Relaxed structures: F-43m ZnS(110) on Fd-3m La2Zr2O7(110)

4 cells of ZnS(110) on 1 of La2Zr2O7(110), with [1-10] along [1-10]; the film is strained by +0.4% and +0.4% in the plane and −0.2% along its normal. The learned potential PET-MAD placed the film on the substrate, for up to three pairs of terminations. DFT then relaxed up to 6 Å on each side of the interface, with the rest of the substrate held and the rest of the film rigid, and the same atoms of each slab alone.

The strained slab of F-43m ZnS(110) alone (40 S and 40 Zn atoms), relaxed in r2SCAN+rVV10:
80
Lattice="7.6252 0 0 0 10.7837 0 0 0 30.72" pbc="T T F"
S 3.81 0.487 6.72
S 7.623 0.488 6.722
S 3.808 5.879 6.721
S 7.62 5.879 6.721
Zn 1.903 1.538 7.277
Zn 5.715 1.538 7.277
Zn 1.901 6.93 7.278
Zn 5.714 6.929 7.279
S 1.906 3.272 8.75
Zn 0.001 4.618 8.653
Zn 3.813 4.618 8.653
S 5.721 8.664 8.75
Zn 0.003 10.012 8.656
Zn 3.815 10.009 8.652
S 5.718 3.272 8.75
S 1.906 8.665 8.751
S 0 0.557 10.608
S 3.813 0.558 10.609
S 0.001 5.95 10.608
S 3.813 5.95 10.609
Zn 1.908 7.299 10.65
Zn 5.721 7.299 10.649
Zn 1.908 1.907 10.65
Zn 5.72 1.908 10.65
S 1.907 3.275 12.519
S 5.72 3.275 12.519
Zn 0.002 4.615 12.519
Zn 3.814 4.615 12.519
S 1.907 8.666 12.519
S 5.72 8.666 12.519
Zn 0.002 10.006 12.519
Zn 3.814 10.006 12.519
S 0.001 0.579 14.414
S 3.813 0.579 14.414
Zn 1.908 1.919 14.414
Zn 5.721 1.919 14.414
S 0.001 5.971 14.414
S 3.813 5.971 14.414
Zn 1.908 7.31 14.414
Zn 5.721 7.31 14.414
S 1.907 3.275 16.308
S 5.72 3.275 16.308
Zn 0.002 4.615 16.309
Zn 3.814 4.615 16.309
S 1.907 8.666 16.308
S 5.72 8.666 16.308
Zn 0.002 10.006 16.309
Zn 3.814 10.006 16.309
S 0.001 0.579 18.203
S 3.813 0.579 18.203
Zn 1.908 1.919 18.204
Zn 5.721 1.919 18.204
S 0.001 5.971 18.203
S 3.813 5.971 18.203
Zn 1.908 7.31 18.204
Zn 5.721 7.31 18.204
S 1.907 3.258 20.116
S 5.72 3.258 20.116
Zn 0.002 4.608 20.071
Zn 3.814 4.608 20.071
S 1.907 8.649 20.116
S 5.72 8.649 20.116
Zn 0.002 10 20.071
Zn 3.814 10 20.071
S 0 0.579 21.974
S 3.812 0.579 21.974
S 0 5.971 21.974
S 3.812 5.971 21.974
Zn 1.907 1.924 22.069
Zn 5.72 1.924 22.069
Zn 1.907 7.316 22.069
Zn 5.72 7.316 22.069
Zn 3.809 4.238 23.443
Zn 7.621 4.238 23.443
Zn 3.809 9.629 23.443
Zn 7.621 9.629 23.443
S 1.903 3.186 24
S 5.716 3.186 24
S 1.903 8.578 24
S 5.716 8.578 24
